Relaxed structures: Pt3Sn(111) on N-ended MoN(11−20) (δ-MoN structure)

The metal film is strained to fit the substrate, and the learned potential PET-MAD placed it. DFT then relaxed the substrate's upper half and the film's two nearest planes, with the rest of the film rigid.

The interface (24 Mo, 24 N, 24 Pt and 8 Sn atoms), relaxed in r2SCAN+rVV10:
80
Lattice="0 -5.6299 0 9.9133 0 0 0 0 28.1272" pbc="T T F"
N 1.543 -4.289 5.5
N 6.487 -4.289 5.532
N 3.425 -1.473 5.532
N 8.369 -1.473 5.5
Mo 0.164 -2.909 5.664
Mo 5.072 -2.859 5.676
Mo 9.75 -0.094 5.665
Mo 4.842 -0.044 5.676
Mo 2.514 -5.617 6.649
Mo 7.398 -2.8 6.65
N 4.072 -4.188 6.889
N 9.051 -4.133 6.86
Mo 2.448 -2.816 6.882
N 5.84 -1.372 6.889
N 0.861 -1.318 6.861
Mo 7.464 -0.001 6.88
Mo 9.777 -5.621 8.288
N 1.652 -4.354 8.288
N 6.608 -4.176 8.288
Mo 0.136 -2.806 8.288
Mo 4.957 -2.835 8.288
N 8.261 -1.539 8.288
N 3.305 -1.361 8.288
Mo 4.957 -0.02 8.288
Mo 7.503 -5.621 9.601
Mo 2.41 -2.806 9.601
N 4.136 -4.171 9.717
N 5.777 -1.358 9.718
N 9.143 -4.186 9.771
Mo 7.33 -2.818 9.753
N 0.768 -1.37 9.773
Mo 2.581 0 9.758
N 6.627 -4.325 11.146
Mo 0.022 -5.62 11.204
Mo 4.815 -5.579 11.178
Mo 5.1 -2.766 11.184
Mo 9.885 -2.803 11.201
N 3.283 -1.509 11.151
N 0.936 -4.236 12.352
N 4.005 -4.132 12.439
N 8.974 -1.414 12.363
N 5.911 -1.327 12.438
Mo 2.567 -5.571 12.49
Mo 2.428 -2.856 12.543
Mo 7.361 -2.763 12.474
Mo 7.46 -0.047 12.557
N 7.488 -4.178 13.703
N 2.392 -1.373 13.703
Pt 2.526 -3.974 15.337
Pt 7.552 -1.092 15.345
Sn 0.013 -5.351 15.581
Pt 4.992 -5.436 15.65
Pt 7.41 -3.86 15.629
Sn 4.946 -2.559 15.578
Pt 2.468 -1.11 15.638
Pt 0.029 -2.6 15.66
Pt 1.568 -5.352 17.89
Sn 6.542 -5.39 17.863
Pt 8.973 -3.953 17.94
Pt 4.023 -3.94 17.86
Sn 1.581 -2.582 17.877
Pt 6.518 -2.532 17.888
Pt 4.016 -1.133 17.942
Pt 8.981 -1.128 17.878
Sn 3.22 -5.385 20.21
Pt 8.177 -5.385 20.21
Pt 0.742 -3.977 20.21
Pt 5.699 -3.977 20.21
Pt 3.22 -2.57 20.21
Sn 8.177 -2.57 20.21
Pt 0.742 -1.162 20.21
Pt 5.699 -1.162 20.21
Pt 4.872 -5.385 22.525
Sn 9.829 -5.385 22.525
Pt 2.394 -3.977 22.525
Pt 7.351 -3.977 22.525
Sn 4.872 -2.57 22.525
Pt 9.829 -2.57 22.525
Pt 2.394 -1.162 22.525
Pt 7.351 -1.162 22.525

The substrate's slab alone (24 Mo and 24 N atoms), relaxed in r2SCAN+rVV10:
48
Lattice="0 -5.6299 0 9.9133 0 0 0 0 28.1272" pbc="T T F"
N 1.543 -4.289 5.5
N 6.487 -4.289 5.532
N 3.425 -1.473 5.532
N 8.369 -1.473 5.5
Mo 0.164 -2.909 5.664
Mo 5.072 -2.859 5.676
Mo 9.75 -0.094 5.665
Mo 4.842 -0.044 5.676
Mo 2.514 -5.617 6.649
Mo 7.398 -2.8 6.65
N 4.072 -4.188 6.889
N 9.051 -4.133 6.86
Mo 2.448 -2.816 6.882
N 5.84 -1.372 6.889
N 0.861 -1.318 6.861
Mo 7.464 -0.001 6.88
Mo 9.777 -5.621 8.288
N 1.652 -4.354 8.288
N 6.608 -4.176 8.288
Mo 0.136 -2.806 8.288
Mo 4.957 -2.835 8.288
N 8.261 -1.539 8.288
N 3.305 -1.361 8.288
Mo 4.957 -0.02 8.288
Mo 7.503 -5.621 9.601
Mo 2.41 -2.806 9.601
N 4.139 -4.174 9.745
N 5.774 -1.36 9.745
Mo 2.595 -5.625 9.762
N 9.151 -4.188 9.775
Mo 7.318 -2.81 9.761
N 0.763 -1.372 9.776
N 6.638 -4.321 11.148
N 3.276 -1.507 11.148
Mo 0.042 -5.607 11.199
Mo 4.801 -5.565 11.221
Mo 5.114 -2.75 11.223
Mo 9.873 -2.796 11.2
N 0.992 -4.233 12.443
N 8.924 -1.418 12.44
N 3.951 -4.157 12.51
Mo 2.442 -2.831 12.482
Mo 7.405 -2.824 12.496
N 5.964 -1.343 12.51
Mo 2.511 -0.008 12.497
Mo 7.473 -0.017 12.481
N 7.582 -4.263 13.701
N 2.334 -1.447 13.701

The strained film alone (24 Pt and 8 Sn atoms), relaxed in r2SCAN+rVV10:
32
Lattice="0 -5.6299 0 9.9133 0 0 0 0 28.1272" pbc="T T F"
Sn 5.995 -3.587 15.574
Sn 1.038 -0.772 15.574
Pt 3.514 -4.985 15.787
Pt 8.47 -5.002 15.788
Pt 1.053 -3.587 15.782
Pt 3.513 -2.187 15.788
Pt 8.471 -2.17 15.787
Pt 6.009 -0.772 15.782
Sn 2.681 -3.587 18.007
Sn 7.637 -0.772 18.007
Pt 0.209 -4.999 18.06
Pt 5.166 -4.988 18.061
Pt 7.632 -3.586 18.062
Pt 0.209 -2.173 18.061
Pt 5.166 -2.184 18.06
Pt 2.675 -0.771 18.062
Pt 1.848 -4.993 20.358
Pt 6.805 -4.993 20.358
Pt 4.327 -3.586 20.358
Sn 9.283 -3.586 20.358
Pt 1.848 -2.179 20.358
Pt 6.805 -2.178 20.358
Sn 4.327 -0.771 20.358
Pt 9.283 -0.771 20.358
Pt 3.501 -4.993 22.673
Pt 8.457 -4.993 22.672
Pt 1.022 -3.586 22.673
Sn 5.979 -3.586 22.673
Pt 3.501 -2.178 22.672
Pt 8.457 -2.178 22.673
Sn 1.022 -0.771 22.673
Pt 5.979 -0.771 22.673
